Relaxed surfaces of RuSiSe (Pmn21)

Miller indices refer to the conventional cell with roughly a = 3.0 Å, b = 5.4 Å, c = 6.2 Å. A slab's termination, or an adsorbate's site, needn't be the most stable one. Unless it was free, the lattice is the bulk crystal's, which may come from another functional.

A (110) slab (10 Ru, 10 Se and 10 Si atoms), relaxed in r2SCAN:
30
Lattice="6.1756 0 0 0 6.1486 0 0 0 25.778" pbc="T T F"
Se 2.837 3.705 6.991
Si 5.767 5.139 7.685
Ru 0.502 3.074 7.771
Ru 3.661 6.069 7.839
Se 1.339 0.696 7.93
Si 4.42 2.157 8.122
Se 1.363 3.806 9.814
Si 4.341 5.27 9.901
Ru 2.114 0.074 10.248
Ru 5.213 3.117 10.311
Se 6.021 0.764 10.743
Si 2.991 2.2 10.712
Si 2.909 5.282 12.416
Se 6.091 3.825 12.46
Ru 0.723 0.069 12.906
Ru 3.757 3.143 12.872
Se 4.565 0.75 13.318
Si 1.571 2.208 13.362
Se 4.635 3.838 15.035
Si 1.489 5.274 15.066
Ru 5.443 0.042 15.467
Ru 2.366 3.148 15.53
Si 0.14 2.196 15.877
Se 3.118 0.732 15.964
Si 0.061 5.231 17.656
Se 3.141 3.77 17.848
Ru 0.819 2.995 17.939
Ru 3.979 0 18.007
Si 4.889 2.065 18.093
Se 1.644 0.631 18.787

A (010) slab (6 Ru, 6 Se and 6 Si atoms), relaxed in r2SCAN:
18
Lattice="2.9727 0 0 0 6.1486 0 0 0 31.5506" pbc="T T F"
Se 1.486 0.003 7.132
Ru 0 5.958 9.034
Si 0 4.059 10.163
Si 1.486 0.801 10.641
Ru 1.486 2.921 11.649
Se 1.486 5.36 12.625
Se 0 2.256 13.5
Ru 0 6.017 14.448
Si 0 3.881 15.394
Si 1.486 0.807 16.157
Ru 1.486 2.943 17.103
Se 1.486 5.33 18.05
Se 0 2.286 18.925
Ru 0 5.996 19.902
Si 0 3.875 20.91
Si 1.486 0.985 21.387
Ru 1.486 2.884 22.517
Se 0 3.077 24.418

A (011) slab (16 Ru, 16 Se and 16 Si atoms), relaxed in r2SCAN with the first 22 atoms held:
48
Lattice="5.9455 0 0 0 8.1918 0 0 0 30.6715" pbc="T T F"
Si 0 5.277 11.611
Si 2.973 5.277 11.611
Se 1.486 8.112 12.635
Se 4.459 8.112 12.635
Ru 0 1.638 13.546
Ru 2.973 1.638 13.546
Ru 1.486 5.708 13.517
Ru 4.459 5.708 13.517
Si 1.486 3.474 14.215
Si 4.459 3.474 14.215
Se 0 6.394 15.336
Se 2.973 6.394 15.336
Si 0 0.662 15.673
Si 2.973 0.662 15.673
Se 1.486 3.497 16.698
Se 4.459 3.497 16.698
Ru 1.486 1.093 17.58
Ru 4.459 1.093 17.58
Ru 0 5.215 17.609
Ru 2.973 5.215 17.609
Si 1.486 7.051 18.278
Si 4.459 7.051 18.278
Se 0 7.316 6.878
Si 0 0.941 8.028
Si 2.973 0.449 8.442
Se 1.515 4.53 8.501
Se 4.431 4.53 8.501
Ru 1.477 2.118 9.423
Ru 4.468 2.118 9.423
Ru 0 6.232 9.505
Ru 2.973 6.299 9.48
Si 1.397 8.025 10.239
Si 4.549 8.025 10.239
Se 0 2.816 11.243
Se 2.973 2.822 11.26
Se 0 1.811 19.39
Se 2.973 1.833 19.373
Si 0 4.334 19.764
Si 2.973 4.404 19.824
Se 1.484 7.13 20.787
Se 4.461 7.13 20.787
Ru 0 0.743 21.54
Ru 2.973 0.755 21.485
Ru 1.452 4.751 21.564
Ru 4.493 4.751 21.564
Si 1.516 2.544 22.085
Si 4.43 2.544 22.085
Se 2.973 4.211 23.523

A (100) slab (20 Ru, 20 Se and 20 Si atoms), relaxed in r2SCAN:
60
Lattice="6.1486 0 0 0 10.826 0 0 0 29.2837" pbc="T T F"
Se 3.596 7.737 6.929
Ru 5.969 6.656 7.362
Si 2.011 6.041 7.646
Se 0.713 3.121 8.423
Se 0.63 8.581 8.53
Ru 3.003 4.237 8.797
Si 5.266 4.967 8.782
Ru 3.072 9.383 8.797
Si 5.112 10.348 9.093
Se 3.785 2.232 10.017
Si 2.171 0.336 10.176
Ru 0.018 1.266 10.206
Ru 0.054 6.819 10.214
Se 3.83 7.68 10.205
Si 2.193 5.824 10.277
Se 0.768 3.136 11.586
Ru 3.159 4.055 11.636
Si 5.316 5.017 11.657
Se 0.757 8.577 11.703
Ru 3.135 9.481 11.714
Si 5.273 10.449 11.765
Si 2.215 0.394 13.146
Ru 0.067 1.351 13.142
Se 3.838 2.27 13.124
Si 2.211 5.774 13.161
Ru 0.075 6.742 13.165
Se 3.833 7.659 13.176
Se 0.765 3.158 14.619
Ru 3.149 4.077 14.626
Si 5.286 5.035 14.624
Se 0.765 8.571 14.665
Ru 3.149 9.49 14.658
Si 5.286 10.448 14.66
Si 2.211 0.361 16.122
Ru 0.075 1.329 16.118
Se 3.833 2.246 16.108
Si 2.215 5.807 16.138
Ru 0.067 6.764 16.142
Se 3.838 7.683 16.159
Si 5.273 5.036 17.519
Se 0.757 3.164 17.581
Ru 3.135 4.068 17.57
Ru 3.159 9.468 17.647
Si 5.316 10.43 17.627
Se 0.768 8.549 17.698
Si 2.193 0.411 19.007
Ru 0.054 1.406 19.07
Se 3.83 2.267 19.079
Si 2.171 5.749 19.108
Ru 0.018 6.679 19.077
Se 3.785 7.645 19.267
Si 5.112 4.935 20.19
Ru 3.072 3.97 20.487
Ru 3.003 9.65 20.487
Si 5.266 10.38 20.501
Se 0.63 3.168 20.754
Se 0.713 8.534 20.86
Si 2.011 0.628 21.638
Ru 5.969 1.243 21.922
Se 3.596 2.324 22.354
